Relaxed structures: amorphous SiO2/HfO2 with an oxide layer of 75% Nb and 25% V

Each slab has the added oxide between SiO2 below and HfO2 above. Learned potentials melted, quenched and relaxed it. DFT then relaxed only its middle, for up to 12 steps.

A slab (Hf24Nb6O116Si24V2), relaxed in r2SCAN:
172
Lattice="10.5 0 0 0 10.5 0 0 0 30" pbc="T T F"
O 6.931 1.698 5.264
O 6.355 4.455 5.494
O 7.755 9.486 5.488
O 8.863 3.273 5.613
O 6.727 7.056 5.763
Si 7.271 3.165 5.908
O 9.401 7.14 5.851
Si 6.895 0.259 6.066
O 0.881 2.665 6.101
O 5.298 10.439 6.068
O 4.234 6.1 6.178
Si 8.002 7.991 6.15
Si 5.842 5.8 6.309
O 1.516 6.285 6.317
O 3.029 1.208 6.686
O 3.01 3.944 6.708
Si 10.006 3.238 6.75
Si 2.876 5.554 6.902
Si 10.464 6.344 6.857
Si 2.219 2.569 7.02
O 10.113 4.796 7.196
Si 4.367 0.51 7.271
O 7.133 3.147 7.521
O 7.339 0.576 7.624
O 8.03 8.326 7.735
O 6.109 5.636 7.896
O 9.803 2.257 8.069
O 5.075 1.674 8.174
O 4.183 9.731 8.234
O 10.271 7.116 8.281
Si 6.678 1.872 8.391
O 2.779 5.827 8.502
O 1.797 2.549 8.6
Si 8.895 7.682 8.94
Si 0.33 2.174 9.336
Si 6.435 6.331 9.307
O 5.661 7.757 9.328
O 8.025 6.491 9.54
Si 5.069 9.241 9.517
O 7.144 2.07 9.907
O 6.272 10.247 9.862
O 0.461 0.696 10.005
O 9.257 8.798 10.023
Si 2.674 5.74 10.116
O 10.172 3.055 10.542
O 6.083 5.358 10.52
O 3.258 7.155 10.591
O 3.665 4.626 10.76
Si 6.813 0.835 10.914
O 1.296 5.531 10.936
O 1.727 9.14 10.901
O 4.274 9.442 10.898
Si 3.089 8.506 11.414
Si 0.911 10.43 11.357
Si 8.839 9.235 11.506
O 8.093 0.141 11.552
Si 4.971 5.045 11.616
Si 9.53 3.197 12.052
O 7.923 8.024 12.101
O 6.029 1.439 12.184
O 7.911 3.359 12.192
O 10.212 9.681 12.266
O 1.647 0.865 12.444
O 5.376 3.874 12.621
Si 1.004 5.47 12.563
O 4.847 6.335 12.584
O 10.237 4.487 12.695
Si 6.559 2.813 12.906
O 9.791 1.886 12.954
O 3.293 8.367 13.018
O 0.641 6.934 13.13
O 2.266 4.893 13.473
Si 4.437 7.438 13.692
V 7.434 7.568 13.745
Nb 0.552 0.954 14.078
O 7.327 5.966 14.066
O 5.816 8.255 14.063
O 6.661 2.627 14.53
O 8.78 8.173 14.54
O 1.171 9.779 14.642
O 3.785 2.758 14.726
Hf 0.29 8.003 14.777
Nb 3.456 4.768 15.009
O 3.81 6.672 14.958
O 0.957 2.322 15.186
O 8.967 4.238 15.161
O 9.383 0.787 15.469
V 5.134 2.312 15.63
O 5.405 4.597 15.588
O 5.189 0.606 15.738
Nb 7.327 4.753 15.954
O 0.73 6.549 15.989
Hf 9.636 2.711 16.21
O 7.34 9.251 16.433
O 2.6 4.691 16.548
O 10.229 8.927 16.613
O 7.603 6.238 16.948
Nb 8.917 10.056 17.045
O 4.221 8.637 17.096
O 4.797 2.719 17.233
O 7.8 3.356 17.224
Nb 5.622 9.862 17.255
O 0.322 3.685 17.473
Hf 0.946 5.615 17.616
O 7.269 0.815 17.81
O 9.683 1.336 18.044
O 4.883 0.446 18.53
O 9.726 6.19 18.711
O 2.5 6.454 18.699
O 6.144 8.574 18.763
O 8.746 9.093 18.803
O 2.287 1.423 18.883
O 5.698 6.125 18.881
Hf 7.636 7.15 18.899
Hf 4.249 7.686 18.872
Nb 7.741 2.04 19.127
Hf 4.178 2.187 19.203
Hf 0.528 2.393 19.201
O 6.194 2.986 19.718
O 9.171 3.238 19.811
O 1.029 4.282 19.817
O 3.369 8.996 19.981
O 3.835 4.067 20.056
O 7.656 5.381 20.255
Hf 9.663 5.176 20.433
Hf 2.277 0.006 20.535
O 8.023 0.836 20.532
Hf 5.682 4.959 20.458
Hf 2.443 5.548 20.53
O 0.537 9.46 20.515
Hf 9.13 9.467 20.757
O 4.237 6.519 20.934
O 8.052 7.73 20.857
O 3.948 1.343 20.972
O 0.748 1.562 20.988
O 0.685 6.478 21.045
O 2.451 0.168 22.605
O 5.953 0.168 22.604
O 9.449 0.162 22.602
O 2.445 5.416 22.603
O 5.952 5.419 22.6
O 9.454 5.412 22.601
O 2.452 2.693 22.793
O 5.951 2.694 22.791
O 9.451 2.688 22.797
O 2.451 7.943 22.794
O 5.951 7.945 22.792
O 9.453 7.939 22.793
Hf 0.701 1.574 23.085
Hf 4.201 1.577 23.086
Hf 7.7 1.575 23.087
Hf 0.7 6.823 23.087
Hf 4.199 6.828 23.083
Hf 7.7 6.826 23.081
Hf 2.45 4.16 24.184
Hf 5.951 4.161 24.182
Hf 9.451 4.16 24.185
Hf 2.451 9.41 24.186
Hf 5.952 9.411 24.185
Hf 9.451 9.408 24.185
O 0.699 0.2 24.557
O 4.201 0.202 24.556
O 7.701 0.202 24.561
O 0.702 3.009 24.611
O 4.202 3.011 24.611
O 7.698 3.012 24.611
O 0.698 5.45 24.561
O 4.199 5.452 24.553
O 7.7 5.453 24.553
O 0.701 8.259 24.613
O 4.202 8.26 24.613
O 7.7 8.26 24.608

A slab (Hf24Nb6O116Si24V2), relaxed in r2SCAN:
172
Lattice="10.5 0 0 0 10.5 0 0 0 30" pbc="T T F"
O 0.493 5.216 5.206
O 2.573 7.153 5.394
O 10.473 7.84 5.649
O 10.097 2.412 5.809
Si 1.056 6.641 5.831
O 5.292 7.533 5.913
O 3.752 9.564 5.946
O 7.954 8.522 6.059
Si 0.107 3.94 6.198
Si 3.743 7.962 6.246
O 7.368 5.939 6.273
O 5.491 1.182 6.412
Si 6.806 7.455 6.529
O 10.063 10.273 6.536
Si 9.496 8.738 6.601
O 2.925 1.389 6.685
Si 4.159 0.345 6.838
O 8.011 1.134 6.946
Si 9.605 1.288 6.918
O 1.523 3.655 6.902
O 6.892 3.44 7.066
O 9.396 4.462 7.135
Si 6.64 1.864 7.343
Si 7.82 4.749 7.299
O 1.114 6.364 7.423
Si 2.595 2.684 7.575
O 3.295 7.754 7.81
O 3.906 3.559 7.894
O 6.683 7.696 8.141
O 9.544 8.254 8.162
O 10.08 1.79 8.412
O 5.128 5.672 8.362
O 4.412 10.347 8.374
Si 2.109 6.927 8.555
O 7.615 5.301 8.817
O 6.284 1.548 8.909
O 2.072 2.208 9.011
Si 4.027 4.717 9.015
Si 6.416 6.373 9.025
O 0.718 10.23 9.035
O 2.748 5.651 9.34
Si 0.023 8.843 9.327
Si 5.304 0.449 9.591
Si 0.755 1.314 9.579
O 1.217 7.76 9.622
O 5.922 9.638 10.348
O 4.476 4.016 10.42
O 6.29 6.939 10.549
O 9.48 9.004 10.56
O 10.182 1.959 10.735
O 4.659 1.317 10.794
O 1.77 0.723 10.941
Si 6.148 8.372 11.301
Si 4.473 2.775 11.456
Si 8.96 9.292 12.024
O 7.462 8.688 12.221
Si 2.119 1.335 12.347
Si 9.876 1.753 12.275
O 3.105 2.641 12.322
O 4.822 8.104 12.296
O 9.066 0.323 12.523
O 5.687 3.079 12.536
O 9.038 3.019 12.858
O 10.013 8.335 12.912
O 4.953 5.476 13.12
O 0.75 1.743 13.152
O 2.385 6.629 13.218
O 2.779 0.18 13.317
V 4.09 6.93 13.363
O 10.046 5.546 13.549
Si 5.92 4.229 13.632
O 7.436 4.768 13.781
Si 9.004 4.278 13.857
Nb 0.512 7.185 13.903
O 1.685 8.579 14.621
Si 2.405 10.003 14.702
O 4.525 7.373 14.931
O 5.331 3.812 15.104
O 9.384 3.834 15.363
O 9.999 7.501 15.506
O 3.803 9.885 15.531
O 1.528 0.412 15.73
O 6.268 0.38 15.668
O 9.339 0.844 15.707
Nb 7.672 0.944 16.632
O 1.164 5.444 16.714
O 3.846 5.434 16.817
O 8.148 8.993 16.792
O 6.332 5.631 16.889
Hf 4.97 7.163 16.927
Nb 4.653 0.162 16.977
Nb 0.201 0.681 17.006
O 4.549 2.06 17.035
O 7.171 2.663 16.98
Nb 5.07 3.949 16.978
Hf 10.167 4.3 17.076
V 9.416 7.969 17.074
O 0.749 2.438 17.316
O 9.053 6.061 17.318
O 5.584 9.032 17.437
O 0.172 9.153 17.506
O 3.283 7.582 18.09
O 3.266 10.291 18.217
O 9.051 0.952 18.291
Hf 2.344 5.676 18.323
O 6.534 0.568 18.427
O 3.42 3.771 18.463
O 8.712 3.904 18.701
Hf 7.565 5.745 18.682
O 6.02 4.058 18.818
O 6.008 7.157 18.901
O 8.583 7.723 18.922
O 1.065 0.474 19.043
O 0.878 4.221 19.067
O 0.999 7.279 19.069
Nb 2.024 9.012 19.175
Hf 6.988 9.118 19.19
Hf 2.003 2.416 19.275
Hf 7.285 2.364 19.272
O 3.426 5.72 20.152
Hf 9.889 0.546 20.441
O 8.452 9.742 20.391
Hf 4.606 3.939 20.48
Hf 9.895 4.07 20.526
O 8.63 5.733 20.452
Hf 9.992 7.342 20.509
O 3.145 8.737 20.51
Hf 4.694 7.262 20.553
O 8.712 2.238 20.651
O 3.306 2.456 20.66
O 6.065 2.491 20.823
O 5.919 8.956 20.799
O 0.574 9.191 20.775
O 0.678 2.321 20.859
O 5.861 5.667 21.021
O 0.56 5.737 21.059
O 4.742 0.481 22.603
O 9.993 0.478 22.599
O 4.742 3.985 22.605
O 9.994 3.98 22.595
O 4.742 7.481 22.606
O 9.991 7.479 22.596
O 2.022 0.478 22.803
O 7.272 0.477 22.79
O 2.023 3.977 22.799
O 7.272 3.978 22.791
O 2.022 7.479 22.801
O 7.269 7.475 22.797
Hf 0.909 2.227 23.085
Hf 6.157 2.227 23.081
Hf 0.91 5.728 23.081
Hf 6.155 5.725 23.088
Hf 0.909 9.227 23.084
Hf 6.157 9.228 23.083
Hf 3.496 0.478 24.191
Hf 8.743 0.475 24.181
Hf 3.495 3.977 24.192
Hf 8.745 3.975 24.18
Hf 3.495 7.478 24.193
Hf 8.746 7.474 24.182
O 2.35 2.228 24.616
O 4.792 2.231 24.557
O 7.599 2.225 24.604
O 10.04 2.23 24.555
O 2.349 5.728 24.612
O 4.792 5.728 24.567
O 7.6 5.723 24.61
O 10.041 5.725 24.552
O 2.351 9.228 24.616
O 4.794 9.23 24.562
O 7.601 9.229 24.605
O 10.041 9.224 24.555

A slab (Hf24Nb6O116Si24V2), relaxed in r2SCAN:
172
Lattice="10.5 0 0 0 10.5 0 0 0 30" pbc="T T F"
O 1.396 0.926 5.35
O 4.021 1.155 5.392
O 2.792 8.955 5.397
O 6.609 2.054 5.546
O 0.823 3.657 5.656
Si 2.76 0.124 5.811
O 9.337 1.757 5.798
O 4.261 6.503 5.847
O 4.731 3.863 5.92
Si 0.438 2.083 6.04
Si 5.057 2.26 6.078
O 1.676 6.366 6.245
Si 2.963 7.455 6.228
O 9.622 5.495 6.457
Si 7.914 2.068 6.551
Si 0.707 5.04 6.594
Si 5.08 5.308 6.646
O 6.716 5.609 6.658
Si 8.201 5.135 7.227
O 8.079 3.522 7.255
O 2.84 0.066 7.43
O 0.707 1.94 7.622
O 7.493 1.018 7.741
O 5.08 1.998 7.691
O 3.342 8.028 7.705
O 5.368 9.921 8.005
O 1.086 4.467 8.106
O 4.499 5.243 8.175
Si 3.788 9.513 8.198
Si 6.01 0.874 8.42
O 8.447 5.785 8.684
Si 0.792 3.009 8.825
O 6.211 6.747 9.438
O 8.433 8.339 9.531
Si 5.303 5.399 9.565
O 2.167 2.802 9.659
O 6.194 4.043 9.748
Si 7.806 6.841 9.718
O 9.972 2.756 9.803
O 3.6 9.852 9.769
O 6.01 1.185 9.967
O 8.965 0.335 10.488
Si 6.046 2.678 10.625
Si 8.82 9.262 10.834
Si 9.063 1.928 10.902
O 4.415 5.569 10.898
Si 2.857 2.636 11.113
O 7.581 2.565 11.244
O 4.492 2.765 11.166
O 7.979 6.485 11.32
Si 3.145 10.113 11.29
O 2.467 1.093 11.523
O 10.135 8.599 11.518
O 2.194 8.822 11.489
O 7.561 9.006 11.867
O 2.202 3.843 12.008
O 1.041 6.396 12.154
Si 0.989 8.04 12.198
O 9.828 1.962 12.339
Si 7.295 7.468 12.442
O 4.35 10.099 12.37
Si 4.766 5.766 12.483
O 5.741 7.059 12.62
Si 1.928 5.203 12.871
O 5.445 4.483 13.208
O 3.33 5.974 13.191
O 5.342 1.788 13.678
O 1.175 8.504 13.749
Si 4.862 0.232 13.773
O 7.991 7.599 13.902
O 9.544 10.246 13.979
O 6.199 9.865 14.13
Nb 9.566 1.755 14.2
O 1.256 4.693 14.277
O 9.045 3.583 14.381
Nb 7.96 9.414 14.585
O 3.24 3.072 14.694
Nb 5.28 3.392 14.823
O 3.751 0.048 14.952
O 0.658 2.059 15.076
O 7.976 1.171 15.224
V 1.804 3.442 15.463
O 6.89 3.977 15.585
Nb 1.435 8.318 15.583
Si 8.495 4.143 15.811
O 4.508 4.809 15.926
O 2.597 6.923 15.856
O 10.246 7.848 16.099
O 8.995 5.634 16.188
O 5.228 1.948 16.333
O 7.784 9.282 16.368
O 2.116 9.584 16.731
Nb 3.663 0.614 16.846
O 5.504 7.27 16.786
O 2.423 1.942 16.935
O 1.888 4.353 16.889
Hf 6.983 0.98 17.017
O 8.926 3.134 16.982
Nb 4.022 6.258 17.014
O 5.464 10.123 17.158
V 9.616 6.752 17.488
O 8.157 7.299 18.141
Hf 6.476 8.566 18.104
O 10.076 5.376 18.526
O 3.339 7.421 18.496
O 0.389 7.598 18.511
O 7.06 2.255 18.594
O 4.101 5.011 18.61
O 7.482 10.24 18.648
O 3.455 10.351 18.657
O 4.067 2.386 18.804
O 0.353 2.769 18.941
Hf 2.236 3.374 18.904
O 0.469 10.363 18.871
Hf 8.967 3.579 18.998
O 7.266 4.816 18.963
Hf 1.889 9.036 19.121
Hf 5.629 3.602 19.361
O 5.897 7.47 19.697
Hf 0.229 1.089 20.345
Hf 3.672 6.33 20.262
Hf 7.36 0.805 20.4
Hf 3.928 0.95 20.396
O 8.909 2.183 20.409
O 2.144 4.908 20.38
Hf 7.424 6.285 20.391
Hf 0.17 6.413 20.356
O 2.171 2.105 20.469
O 9.034 7.408 20.62
O 1.973 7.473 20.607
O 5.653 2.246 20.778
O 9.154 4.853 20.788
O 5.463 5.057 20.83
O 2.182 10.103 20.847
O 5.559 10.182 20.779
O 9.061 10.278 20.911
O 0.318 0.809 22.465
O 3.828 0.809 22.467
O 7.318 0.81 22.468
O 0.323 6.061 22.465
O 3.826 6.058 22.466
O 7.32 6.06 22.466
O 0.323 3.53 22.654
O 3.825 3.528 22.656
O 7.327 3.53 22.658
O 0.318 8.781 22.668
O 3.822 8.78 22.665
O 7.316 8.779 22.667
Hf 2.074 4.644 22.943
Hf 5.575 4.646 22.943
Hf 9.074 4.644 22.944
Hf 2.07 9.892 22.949
Hf 5.57 9.896 22.954
Hf 9.067 9.893 22.951
Hf 0.321 2.057 24.048
Hf 3.822 2.057 24.05
Hf 7.322 2.058 24.052
Hf 0.319 7.303 24.055
Hf 3.821 7.304 24.054
Hf 7.317 7.304 24.055
O 2.071 0.758 24.421
O 5.571 0.761 24.431
O 9.068 0.758 24.424
O 2.07 6.004 24.421
O 5.571 6.006 24.425
O 9.071 6.006 24.423
O 2.071 3.2 24.468
O 5.573 3.204 24.469
O 9.075 3.202 24.474
O 2.07 8.447 24.477
O 9.066 8.448 24.479
O 5.567 8.451 24.483

A slab (Hf24Nb6O116Si24V2), relaxed in r2SCAN:
172
Lattice="10.5 0 0 0 10.5 0 0 0 30" pbc="T T F"
O 1.267 0.123 5.298
O 0.49 7.967 5.402
O 6.557 0.323 5.492
O 2.345 2.781 5.47
O 9.202 10.196 5.539
O 3.813 0.568 5.61
O 9.549 5.747 5.79
Si 2.338 1.19 5.927
O 5.148 8.707 5.899
Si 0.176 9.542 5.87
O 1.743 5.409 5.955
O 7.135 4.186 6.116
O 4.388 4.452 6.183
Si 0.481 6.482 6.188
O 7.004 6.656 6.211
Si 5.132 10.328 6.155
Si 2.765 4.144 6.325
Si 7.849 10.387 6.423
Si 8.097 5.47 6.491
Si 6.256 7.944 6.83
Si 5.749 4.013 7.006
O 7.51 8.94 7.094
O 1.971 1.234 7.511
O 0.181 9.492 7.484
O 5.652 2.505 7.56
O 7.8 0.941 7.685
O 5.297 0.058 7.781
O 0.517 6.892 7.762
O 2.685 3.723 7.895
O 8.501 5.274 8.067
O 5.387 7.601 8.161
Si 6.307 1.23 8.332
O 5.978 4.854 8.397
Si 2.272 2.344 8.64
Si 0.326 8.301 8.552
Si 7.497 4.734 9.172
O 0.751 2.703 9.361
O 9.419 7.971 9.351
O 8.346 3.387 9.627
O 3.433 2.036 9.712
Si 5.474 7.987 9.724
O 1.463 8.547 9.664
O 6.055 1.409 9.9
O 4.606 9.321 10.025
Si 9.929 3.21 10.235
O 7.008 8.329 10.172
O 7.598 5.887 10.284
Si 8.292 7.375 10.341
Si 4.703 1.866 10.714
O 10.221 4.72 10.825
O 4.869 6.867 10.764
Si 1.447 8.318 11.289
O 9.684 2.087 11.379
O 5.175 3.135 11.6
O 1.159 6.744 11.645
Si 4.21 9.637 11.565
O 4.267 0.719 11.777
O 9.086 7.175 11.8
O 8.361 10.187 11.846
Si 10.28 5.922 11.918
O 2.843 8.853 11.886
O 0.308 9.176 11.984
Si 8.765 1.171 12.336
V 5.098 7.17 12.52
O 5.299 8.92 12.56
O 7.431 1.964 12.758
O 1.621 1.718 12.955
O 6.47 6.533 12.952
Nb 9.323 9.122 13.216
Nb 5.975 3.048 13.375
O 10.013 5.332 13.367
O 9.637 0.628 13.666
O 3.854 6.71 13.707
O 4.611 4.257 13.956
O 7.272 4.175 14.182
O 7.794 8.856 14.377
Nb 0.889 1.718 14.505
O 5.247 1.756 14.542
O 10.422 8.68 14.649
Si 4.244 5.559 14.787
O 10.035 3.051 14.911
Nb 8.985 4.696 14.901
O 2.198 2.873 15.374
O 5.284 9.403 15.635
O 1.425 0.233 15.664
O 5.535 6.037 15.676
O 8.955 6.217 15.75
O 3.126 5.27 15.892
Nb 5.037 0.643 16.071
Hf 7.307 9.212 16.212
Si 2.224 4.034 16.44
Hf 0.416 9.301 16.505
O 9.08 10.101 16.744
O 6.709 0.683 16.784
O 0.828 4.835 16.756
O 8.435 3.979 16.956
V 5.51 6.629 17.31
O 0.815 7.514 17.298
O 6.882 7.644 17.398
O 3.835 0.859 17.477
O 4.149 7.54 17.62
O 2.757 3.454 17.854
Si 0.84 6.033 17.863
O 5.497 5.387 18.51
O 0.317 10.03 18.536
Hf 9.094 0.565 18.68
Nb 8.739 3.912 18.684
O 10.166 2.516 18.761
O 2.215 5.96 18.793
O 10.201 5.53 18.913
O 7.712 9.707 19.034
O 7.586 2.388 19.151
O 2.669 9.385 19.281
Hf 3.456 0.73 19.421
O 7.886 5.535 19.518
Hf 3.209 4.257 19.598
Hf 3.352 7.507 19.628
O 4.364 2.622 19.931
O 5.27 7.9 20.121
O 5.147 0.204 20.151
Hf 6.115 5.946 20.547
O 10.122 7.897 20.461
Hf 0.857 9.449 20.482
O 9.902 0.59 20.601
O 4.102 5.718 20.587
Hf 6.624 9.332 20.588
Hf 6.201 2.211 20.652
Hf 0.283 2.458 20.784
Hf 9.396 6.149 20.78
O 1.996 0.832 20.948
O 1.89 3.758 20.941
O 9.575 4.023 20.922
O 6.702 4.078 21.199
O 7.531 7.424 21.19
O 2.146 7.834 21.177
O 7.305 0.654 21.274
O 0.728 2.37 22.799
O 5.974 2.375 22.804
O 0.719 5.873 22.802
O 5.971 5.869 22.789
O 0.721 9.364 22.804
O 5.974 9.365 22.797
O 3.252 2.368 22.997
O 8.501 2.372 22.992
O 3.245 5.869 22.991
O 8.499 5.872 23.001
O 3.249 9.367 22.992
O 8.5 9.373 23.005
Hf 2.137 0.618 23.283
Hf 7.388 0.622 23.288
Hf 2.135 4.119 23.282
Hf 7.385 4.122 23.282
Hf 2.131 7.619 23.286
Hf 7.387 7.621 23.282
Hf 4.72 2.369 24.387
Hf 9.971 2.371 24.381
Hf 4.722 5.868 24.374
Hf 9.97 5.87 24.39
Hf 4.72 9.366 24.38
Hf 9.972 9.37 24.391
O 0.765 0.621 24.754
O 3.574 0.617 24.81
O 6.013 0.618 24.755
O 8.825 0.627 24.816
O 0.764 4.122 24.754
O 3.573 4.12 24.808
O 6.014 4.125 24.754
O 8.823 4.119 24.811
O 0.764 7.621 24.764
O 3.573 7.619 24.806
O 6.013 7.615 24.75
O 8.822 7.622 24.816

A slab (Hf24Nb6O116Si24V2), relaxed in r2SCAN:
172
Lattice="10.5 0 0 0 10.5 0 0 0 30" pbc="T T F"
O 7.506 3.908 5.153
O 5.923 6.235 5.343
O 10.264 2.8 5.431
Si 8.931 3.667 5.939
Si 6.281 4.722 5.914
O 4.933 3.802 5.986
O 3.517 6.931 5.972
O 5.306 8.948 5.985
O 1.143 0.468 6.061
O 2.437 2.69 6.067
O 9.44 5.187 6.249
Si 5.055 7.336 6.208
O 4.754 1.205 6.278
Si 0.943 2.064 6.346
O 1.452 8.335 6.467
Si 3.985 2.627 6.615
O 1.377 5.684 6.792
Si 4.836 10.209 6.943
Si 2.263 7.018 6.975
Si 1.723 9.815 7.045
O 8.547 2.899 7.322
O 6.855 5.044 7.404
O 3.308 9.922 7.371
Si 10.419 5.594 7.47
O 5.298 7.05 7.796
O 0.447 2.175 7.915
O 3.798 2.827 8.22
O 10.167 6.987 8.247
O 5.816 10.239 8.249
Si 6.586 6.3 8.388
Si 9.658 3 8.501
O 7.691 7.498 8.453
O 1.031 9.946 8.467
O 2.628 7.058 8.555
O 10.247 4.505 8.653
O 6.172 2.132 9.397
Si 9.044 7.451 9.362
Si 5.688 0.571 9.623
Si 4.585 2.604 9.616
O 6.077 5.616 9.708
O 9.1 2.473 9.932
Si 0.718 9.37 9.942
O 9.679 8.808 9.961
O 4.155 1.08 10.057
Si 3.085 7.494 10.056
O 4.261 8.595 10.314
O 8.534 6.521 10.596
O 1.696 8.193 10.551
O 4.487 3.788 10.7
O 6.229 10.171 10.834
O 0.9 0.168 10.85
Si 5.083 5.29 10.917
O 3.734 6.222 10.891
Si 9.154 2.778 11.547
Si 5.108 9.226 11.552
O 8.707 4.29 11.768
Si 7.908 5.673 11.845
O 0.183 2.438 11.992
O 6.266 5.399 12.067
Si 0.645 0.898 12.247
O 5.953 8.127 12.422
O 8.235 1.944 12.611
O 4.184 10.021 12.604
O 9.943 0.071 12.957
O 1.99 0.921 13.12
O 8.401 6.443 13.177
O 7.206 10.286 13.424
Si 8.565 0.669 13.592
Si 2.983 10.281 13.662
O 2.181 8.865 13.846
Nb 6.715 8.608 14.109
O 4.026 6.862 14.189
O 0.557 6.811 14.367
O 8.605 8.653 14.639
Nb 9.277 6.782 14.863
Nb 2.375 7.356 15.026
O 3.565 0.307 15.087
O 8.865 0.719 15.192
O 6.817 6.859 15.16
O 5.558 9.226 15.391
O 5.621 4.176 15.527
Nb 5.161 5.952 15.513
O 2.902 5.275 15.686
O 9.428 5.479 16.21
O 3.184 8.534 16.185
Si 4.224 9.804 16.189
V 9.237 9.81 16.322
O 6.262 1.528 16.499
O 9.632 7.85 16.535
O 1.58 6.881 16.956
O 0.148 10.158 16.997
Nb 6.049 3.085 17.165
O 4.612 6.345 17.171
V 2.862 5.149 17.418
O 8.076 9.75 17.53
O 7.681 3.822 17.604
Nb 10.41 6.416 17.646
O 4.003 3.879 17.671
O 4.44 10.149 17.689
O 1.182 4.622 17.805
O 10.261 7.762 19.039
O 5.948 2.863 19.241
O 9.609 5.4 19.254
O 2.987 5.674 19.264
O 6.113 8.231 19.36
O 2.674 8.281 19.428
O 6.179 0.249 19.516
O 2.532 0.271 19.518
O 9.639 2.851 19.467
Hf 7.863 4.069 19.648
O 6.153 5.349 19.585
Hf 4.383 9.471 19.617
Hf 7.738 9.526 19.591
O 9.655 10.431 19.62
O 2.59 3.087 19.669
Hf 0.784 3.94 19.829
Hf 0.987 9.434 19.798
Hf 4.382 4.14 19.884
Hf 9.726 6.754 20.949
Hf 2.74 6.902 20.949
Hf 6.205 6.856 20.898
O 8.081 7.926 20.874
Hf 9.589 1.437 20.993
Hf 6.098 1.527 21.023
Hf 2.625 1.553 21.036
O 7.797 2.657 21.108
O 4.456 7.945 21.182
O 0.808 2.588 21.332
O 4.432 2.7 21.311
O 0.916 5.374 21.281
O 0.903 7.959 21.265
O 4.376 0.149 21.387
O 7.853 0.134 21.439
O 4.332 5.433 21.45
O 8.044 5.396 21.36
O 0.907 0.12 21.476
O 2.655 1.283 23.101
O 6.155 1.287 23.101
O 9.656 1.282 23.102
O 2.653 6.53 23.085
O 6.151 6.534 23.084
O 9.657 6.531 23.088
O 2.654 4.001 23.285
O 6.156 4.005 23.288
O 9.658 4.001 23.283
O 2.654 9.256 23.292
O 6.156 9.259 23.295
O 9.654 9.255 23.292
Hf 0.907 5.117 23.567
Hf 4.404 5.117 23.566
Hf 7.908 5.117 23.564
Hf 0.905 10.37 23.584
Hf 4.405 10.369 23.583
Hf 7.906 10.371 23.585
Hf 2.655 2.533 24.683
Hf 6.156 2.535 24.683
Hf 9.657 2.535 24.682
Hf 2.654 7.776 24.674
Hf 6.154 7.777 24.674
Hf 9.654 7.779 24.675
O 0.908 6.481 25.043
O 4.403 6.48 25.042
O 7.903 6.482 25.038
O 0.908 1.236 25.059
O 4.406 1.235 25.058
O 7.906 1.238 25.06
O 0.905 3.679 25.101
O 4.404 3.678 25.099
O 7.908 3.68 25.098
O 0.903 8.923 25.105
O 4.403 8.921 25.103
O 7.905 8.923 25.107
